Relaxed structures from a DFT study of these cases:
- the reaction NiCl2(NMe3)* + NMe3(g) → NiCl2(NMe3)2* at a top Ni atom (originally bonded to 5 O) on bare NiO(100)
- the etch reaction NiO(s) + 2 HCl(g) + 2 NMe3(g) → NiCl2(NMe3)2(g) + H2O(g) of bulk NiO (Fm-3m)
- the reaction Ni* + 2 HCl(g) + 2 NMe3(g) → Ni vacancy holding 2 H + NiCl2(NMe3)2(g) at a top Ni atom (originally bonded to 5 O) on bare NiO(100)
- a top Ni atom (originally bonded to 5 O) carrying 2 Cl and 1 NMe3 (the surface has 2 H on its O atoms) on bare NiO(100)
- the reaction NiCl2(NMe3)2* + 2 H* (on O) → Ni vacancy holding 2 H + NiCl2(NMe3)2(g) at a top Ni atom (originally bonded to 5 O) on bare NiO(100)
- a top Ni atom (originally bonded to 5 O) carrying 2 Cl and 2 NMe3 (the surface has 2 H on its O atoms) on bare NiO(100)

They can include metastable forms and reference structures, such as a clean host or a free molecule. Learned potentials proposed many of the starting structures, and made any amorphous part.

A molecule (C6Cl2H18N2Ni, net moment 2 μB), relaxed in r2SCAN+rVV10:
29
C6Cl2H18N2Ni
Ni -1.135 0.068 0.327
Cl -2.464 -0.351 -1.387
Cl -1.301 0.577 2.47
N -0.021 -1.663 0.41
C 1.102 -1.594 1.359
C 0.468 -2.103 -0.907
C -1.014 -2.638 0.908
H 1.562 -2.584 1.473
H 1.853 -0.902 0.984
H 0.736 -1.238 2.32
H 0.906 -3.106 -0.833
H -0.36 -2.107 -1.612
H 1.235 -1.414 -1.257
H -0.551 -3.627 1.008
H -1.844 -2.691 0.204
H -1.38 -2.306 1.879
N -0.051 1.667 -0.389
C -1.045 2.76 -0.321
C 1.103 2.012 0.457
C 0.388 1.503 -1.785
H -1.369 2.881 0.711
H -1.899 2.499 -0.944
H -0.599 3.695 -0.681
H 0.777 2.088 1.492
H 1.544 2.961 0.129
H 1.858 1.232 0.376
H 1.146 0.724 -1.838
H 0.821 2.44 -2.157
H -0.465 1.216 -2.396

A molecule (C6Cl2H18N2Ni), relaxed in r2SCAN+rVV10:
29
C6Cl2H18N2Ni
Ni 0.221 -0.009 -0.019
Cl 0.942 1.715 1.1
Cl 0.594 -1.78 -1.231
N 0.093 -1.106 1.645
C 1.455 -1.513 2.053
C -0.735 -2.322 1.445
C -0.541 -0.355 2.756
H 1.901 -2.094 1.249
H 1.402 -2.117 2.966
H 2.046 -0.618 2.234
H -0.846 -2.834 2.406
H -0.267 -2.975 0.72
H -1.717 -2.028 1.078
H -0.668 -1.028 3.61
H -1.517 0.004 2.433
H 0.074 0.492 3.031
N -0.092 1.106 -1.645
C 1.21 1.397 -2.281
C -0.969 0.42 -2.626
C -0.768 2.387 -1.317
H 1.683 0.456 -2.552
H 1.834 1.933 -1.569
H 1.055 2.01 -3.177
H -0.484 -0.476 -2.994
H -1.18 1.107 -3.452
H -1.903 0.144 -2.139
H -1.695 2.177 -0.787
H -0.996 2.914 -2.25
H -0.129 2.994 -0.688

A slab (H2Ni79O80, net moment 2 μB), relaxed in r2SCAN+rVV10 with the first 64 atoms held:
161
Lattice="11.7531 0 0 2.9383 11.7208 0 0 0 27.5" pbc="T T F"
O 0 0.001 6
O 2.938 0.001 6
O 5.876 0.001 6
O 8.815 0.001 6
Ni 1.469 1.471 6.013
Ni 4.407 1.471 6.012
Ni 7.346 1.471 6.012
Ni 10.284 1.471 6.012
O 2.938 2.932 6
O 5.876 2.932 6
O 8.815 2.932 6
O 11.753 2.932 6
Ni 1.469 4.401 6.013
Ni 4.407 4.401 6.013
Ni 7.346 4.401 6.013
Ni 10.284 4.401 6.013
O 2.938 5.862 6
O 5.876 5.862 6
O 8.815 5.862 6
O 11.753 5.862 6
Ni 4.407 7.331 6.013
Ni 7.346 7.331 6.013
Ni 10.284 7.331 6.013
Ni 13.222 7.331 6.013
O 2.938 8.792 6
O 5.877 8.792 6
O 8.815 8.792 6
O 11.753 8.792 6
Ni 4.407 10.261 6.013
Ni 7.346 10.261 6.013
Ni 10.284 10.261 6.013
Ni 13.222 10.261 6.013
Ni 2.938 2.915 8.049
Ni 5.877 2.915 8.049
Ni 8.815 2.915 8.049
Ni 11.753 2.915 8.049
Ni 2.938 5.845 8.049
Ni 5.877 5.845 8.049
Ni 8.815 5.845 8.049
Ni 11.753 5.845 8.049
Ni 2.938 8.775 8.049
Ni 5.877 8.775 8.049
Ni 8.815 8.775 8.049
Ni 11.753 8.775 8.049
Ni 2.938 11.705 8.049
Ni 5.876 11.705 8.049
Ni 8.815 11.705 8.049
Ni 11.753 11.705 8.049
O 1.469 1.448 8.062
O 4.407 1.448 8.061
O 7.346 1.448 8.061
O 10.284 1.448 8.062
O 1.469 4.378 8.062
O 4.407 4.378 8.062
O 7.346 4.378 8.062
O 10.284 4.378 8.062
O 4.407 7.308 8.062
O 7.346 7.308 8.062
O 10.284 7.308 8.062
O 13.222 7.308 8.062
O 4.407 10.238 8.062
O 7.346 10.238 8.062
O 10.284 10.238 8.062
O 13.222 10.238 8.062
Ni 1.473 1.442 10.13
Ni 4.404 1.441 10.13
Ni 7.345 1.441 10.126
Ni 10.285 1.442 10.126
O 2.938 2.909 10.134
O 5.872 2.902 10.13
O 8.819 2.904 10.128
O 11.758 2.911 10.134
Ni 1.474 4.376 10.138
Ni 4.411 4.377 10.133
Ni 7.344 4.373 10.132
Ni 10.288 4.373 10.128
O 2.927 5.826 10.132
O 5.886 5.826 10.13
O 8.819 5.838 10.13
O 11.759 5.838 10.135
Ni 4.408 7.301 10.118
Ni 7.341 7.296 10.132
Ni 10.284 7.302 10.13
Ni 13.227 7.307 10.133
O 2.929 8.776 10.133
O 5.887 8.777 10.133
O 8.809 8.767 10.135
O 11.748 8.765 10.129
Ni 4.403 10.226 10.133
Ni 7.341 10.228 10.139
Ni 10.28 10.23 10.128
Ni 13.224 10.23 10.132
O 2.943 11.702 10.129
O 5.876 11.694 10.135
O 8.811 11.694 10.134
O 11.75 11.698 10.127
O 4.406 7.293 12.102
O 1.474 1.442 12.203
O 4.401 1.43 12.202
O 7.341 1.43 12.193
O 10.288 1.44 12.193
Ni 2.944 2.906 12.216
Ni 5.882 2.895 12.204
Ni 8.821 2.896 12.203
Ni 11.763 2.902 12.208
O 1.5 4.389 12.234
O 4.408 4.367 12.209
O 7.358 4.353 12.188
O 10.3 4.366 12.198
Ni 8.82 5.819 12.202
Ni 11.767 5.833 12.217
Ni 2.981 5.872 12.211
O 7.344 7.293 12.207
O 10.283 7.297 12.198
O 13.224 7.3 12.21
Ni 5.835 8.713 12.208
Ni 8.802 8.754 12.217
Ni 11.748 8.767 12.202
O 4.407 10.225 12.209
O 7.319 10.203 12.236
O 10.271 10.225 12.198
O 13.21 10.237 12.19
Ni 2.932 11.692 12.202
Ni 5.871 11.679 12.219
Ni 8.806 11.684 12.206
Ni 11.747 11.692 12.203
Ni 5.857 5.851 12.255
Ni 2.958 8.74 12.257
Ni 1.475 1.417 14.247
Ni 4.401 1.41 14.248
Ni 7.35 1.409 14.242
Ni 10.28 1.42 14.242
Ni 4.492 4.31 14.237
Ni 7.384 4.307 14.246
Ni 10.297 4.344 14.243
Ni 7.381 7.185 14.234
Ni 10.284 7.274 14.246
Ni 13.186 7.362 14.243
Ni 4.32 10.236 14.24
Ni 10.27 10.205 14.243
Ni 13.182 10.244 14.247
O 11.748 0.005 14.254
O 5.881 2.831 14.255
O 2.947 2.9 14.274
O 8.836 2.871 14.258
O 11.756 2.888 14.263
Ni 1.434 4.301 14.273
O 5.993 5.696 14.284
O 2.938 5.817 14.296
O 8.867 5.806 14.254
O 11.786 5.821 14.271
O 5.87 8.749 14.292
O 8.782 8.738 14.271
O 11.702 8.75 14.254
O 2.819 8.861 14.29
Ni 7.382 10.249 14.278
O 5.87 11.658 14.277
O 8.813 11.669 14.261
O 11.731 11.686 14.257
H 3.558 6.433 14.715
H 5.265 8.114 14.705

A slab (H2Ni79O80, net moment 2 μB), relaxed in r2SCAN+rVV10 with the first 64 atoms held:
161
Lattice="11.7531 0 0 2.9383 11.7208 0 0 0 27.5" pbc="T T F"
O 0 0.001 6
O 2.938 0.001 6
O 5.876 0.001 6
O 8.815 0.001 6
Ni 1.469 1.471 6.013
Ni 4.407 1.471 6.012
Ni 7.346 1.471 6.012
Ni 10.284 1.471 6.012
O 2.938 2.932 6
O 5.876 2.932 6
O 8.815 2.932 6
O 11.753 2.932 6
Ni 1.469 4.401 6.013
Ni 4.407 4.401 6.013
Ni 7.346 4.401 6.013
Ni 10.284 4.401 6.013
O 2.938 5.862 6
O 5.876 5.862 6
O 8.815 5.862 6
O 11.753 5.862 6
Ni 4.407 7.331 6.013
Ni 7.346 7.331 6.013
Ni 10.284 7.331 6.013
Ni 13.222 7.331 6.013
O 2.938 8.792 6
O 5.877 8.792 6
O 8.815 8.792 6
O 11.753 8.792 6
Ni 4.407 10.261 6.013
Ni 7.346 10.261 6.013
Ni 10.284 10.261 6.013
Ni 13.222 10.261 6.013
Ni 2.938 2.915 8.049
Ni 5.877 2.915 8.049
Ni 8.815 2.915 8.049
Ni 11.753 2.915 8.049
Ni 2.938 5.845 8.049
Ni 5.877 5.845 8.049
Ni 8.815 5.845 8.049
Ni 11.753 5.845 8.049
Ni 2.938 8.775 8.049
Ni 5.877 8.775 8.049
Ni 8.815 8.775 8.049
Ni 11.753 8.775 8.049
Ni 2.938 11.705 8.049
Ni 5.876 11.705 8.049
Ni 8.815 11.705 8.049
Ni 11.753 11.705 8.049
O 1.469 1.448 8.062
O 4.407 1.448 8.061
O 7.346 1.448 8.061
O 10.284 1.448 8.062
O 1.469 4.378 8.062
O 4.407 4.378 8.062
O 7.346 4.378 8.062
O 10.284 4.378 8.062
O 4.407 7.308 8.062
O 7.346 7.308 8.062
O 10.284 7.308 8.062
O 13.222 7.308 8.062
O 4.407 10.238 8.062
O 7.346 10.238 8.062
O 10.284 10.238 8.062
O 13.222 10.238 8.062
Ni 1.473 1.444 10.131
Ni 4.407 1.446 10.131
Ni 7.342 1.443 10.129
Ni 10.284 1.439 10.127
O 2.939 2.905 10.133
O 5.871 2.906 10.132
O 8.814 2.901 10.126
O 11.75 2.901 10.126
Ni 1.473 4.373 10.132
Ni 4.407 4.382 10.142
Ni 7.342 4.374 10.132
Ni 10.284 4.367 10.122
O 2.93 5.83 10.132
O 5.889 5.829 10.131
O 8.821 5.841 10.127
O 11.752 5.838 10.127
Ni 4.408 7.293 10.119
Ni 7.342 7.298 10.13
Ni 10.284 7.304 10.127
Ni 13.226 7.298 10.13
O 2.926 8.78 10.133
O 5.886 8.778 10.134
O 8.81 8.77 10.133
O 11.753 8.769 10.132
Ni 4.409 10.229 10.131
Ni 7.343 10.23 10.138
Ni 10.283 10.231 10.129
Ni 13.225 10.23 10.137
O 2.944 11.695 10.133
O 5.878 11.694 10.134
O 8.815 11.694 10.134
O 11.755 11.693 10.133
O 4.409 7.302 12.103
O 1.475 1.431 12.203
O 4.412 1.434 12.199
O 7.345 1.432 12.197
O 10.284 1.424 12.196
Ni 2.944 2.916 12.218
Ni 5.872 2.917 12.218
Ni 8.812 2.894 12.202
Ni 11.755 2.893 12.203
O 1.455 4.363 12.187
O 4.406 4.376 12.22
O 7.355 4.364 12.186
O 10.282 4.354 12.186
Ni 8.82 5.817 12.195
Ni 11.748 5.817 12.195
O 7.352 7.308 12.203
O 10.286 7.299 12.194
O 13.22 7.309 12.203
Ni 2.97 8.719 12.209
Ni 5.846 8.718 12.21
Ni 8.811 8.762 12.212
Ni 11.756 8.76 12.211
O 4.407 10.22 12.215
O 7.325 10.212 12.235
O 10.282 10.227 12.203
O 13.239 10.21 12.233
Ni 2.936 11.688 12.209
Ni 5.885 11.694 12.211
Ni 8.813 11.694 12.208
Ni 11.751 11.688 12.206
Ni 2.961 5.861 12.258
Ni 5.854 5.861 12.258
Ni 1.479 1.45 14.249
Ni 7.337 1.434 14.246
Ni 10.279 1.425 14.244
Ni 4.413 1.466 14.249
Ni 1.456 4.324 14.246
Ni 7.358 4.32 14.246
Ni 10.283 4.322 14.236
O 8.869 5.798 14.247
O 11.698 5.798 14.247
Ni 7.43 7.183 14.219
Ni 13.135 7.182 14.219
Ni 10.282 7.27 14.241
Ni 10.282 10.204 14.246
Ni 4.411 10.323 14.239
O 2.951 2.889 14.261
O 5.867 2.884 14.259
O 8.821 2.867 14.256
O 11.746 2.87 14.258
Ni 4.408 4.48 14.271
O 2.797 5.76 14.278
O 6.017 5.758 14.279
O 8.808 8.742 14.271
O 11.76 8.74 14.271
O 2.95 8.84 14.306
O 5.875 8.844 14.307
Ni 7.415 10.266 14.279
Ni 13.154 10.256 14.275
O 5.896 11.695 14.274
O 8.831 11.684 14.264
O 11.735 11.679 14.264
O 14.677 11.687 14.272
H 3.345 8.069 14.743
H 5.478 8.087 14.768
